Relaxed crystal structures

ZrNb2GeC2 (P63/mmc), relaxed in r2SCAN:
{"group": "P6_3/mmc", "cell": {"a": 3.263, "c": 18.08}, "sites": [["Zr", "2a", 0, 0, 0], ["Ge", "2b", 0, 0, 0.25], ["Nb", "4f", "1/3", "2/3", 0.1408], ["C", "4f", "1/3", "2/3", 0.5782]]}

Ge2P (F-43m), relaxed in r2SCAN:
{"group": "F-43m", "cell": {"a": 10.953}, "sites": [["P", "16e", 0.116, 0.116, 0.116], ["Ge", "24g", 0.0153, 0.25, 0.25], ["Ge", "16e", 0.6245, 0.6245, 0.6245], ["P", "4b", 0.5, 0.5, 0.5]]}

TiNb2GeC2 (P63/mmc), relaxed in r2SCAN:
{"group": "P6_3/mmc", "cell": {"a": 3.152, "c": 17.969}, "sites": [["Ti", "2a", 0, 0, 0], ["Ge", "2b", 0, 0, 0.25], ["Nb", "4f", "1/3", "2/3", 0.1355], ["C", "4f", "1/3", "2/3", 0.5697]]}

Zr3Nb6Ge2C7 (P-3m1), relaxed in r2SCAN:
{"group": "P-3m1", "cell": {"a": 3.227, "c": 26.287}, "sites": [["Zr", "1a", 0, 0, 0], ["C", "2d", "2/3", "1/3", 0.054], ["Nb", "2d", "1/3", "2/3", 0.0981], ["Ge", "2c", 0, 0, 0.1745], ["Nb", "2d", "1/3", "2/3", 0.251], ["C", "2d", "2/3", "1/3", 0.2963], ["Zr", "2c", 0, 0, 0.3499], ["C", "2d", "1/3", "2/3", 0.403], ["Nb", "2d", "2/3", "1/3", 0.452], ["C", "1b", 0, 0, 0.5]]}

Zr3Nb6Ge2C7 (R-3m), relaxed in r2SCAN:
{"group": "R-3m", "cell": {"a": 3.243, "c": 78.251}, "sites": [["Zr", "3a", 0, 0, 0], ["C", "6c", "1/3", "2/3", 0.0176], ["Nb", "6c", "2/3", "1/3", 0.0341], ["C", "6c", 0, 0, 0.0505], ["Nb", "6c", "1/3", "2/3", 0.0648], ["Ge", "6c", "2/3", "1/3", 0.0906], ["Nb", "6c", "1/3", "2/3", 0.116], ["C", "6c", 0, 0, 0.131], ["Zr", "6c", "2/3", "1/3", 0.1492], ["C", "3b", 0, 0, 0.5]]}

Zr3Nb6Ge2C7 (R-3m), relaxed in r2SCAN:
{"group": "R-3m", "cell": {"a": 3.227, "c": 79.143}, "sites": [["Zr", "3a", 0, 0, 0], ["C", "6c", "1/3", "2/3", 0.0174], ["Nb", "6c", "2/3", "1/3", 0.0339], ["C", "6c", 0, 0, 0.0501], ["Nb", "6c", "1/3", "2/3", 0.0643], ["Ge", "6c", "2/3", "1/3", 0.0904], ["Zr", "6c", "1/3", "2/3", 0.1179], ["C", "6c", 0, 0, 0.1343], ["Nb", "6c", "2/3", "1/3", 0.1503], ["C", "3b", 0, 0, 0.5]]}

Zr3Nb6Ge2C7 (R-3m), relaxed in r2SCAN:
{"group": "R-3m", "cell": {"a": 3.263, "c": 77.439}, "sites": [["Zr", "3a", 0, 0, 0], ["C", "6c", "2/3", "1/3", 0.0178], ["Zr", "6c", "1/3", "2/3", 0.0355], ["C", "6c", 0, 0, 0.0533], ["Nb", "6c", "2/3", "1/3", 0.0698], ["C", "6c", "1/3", "2/3", 0.0863], ["Nb", "6c", 0, 0, 0.1007], ["Ge", "6c", "2/3", "1/3", 0.1264], ["Nb", "6c", 0, 0, 0.1517], ["C", "3b", 0, 0, 0.5]]}
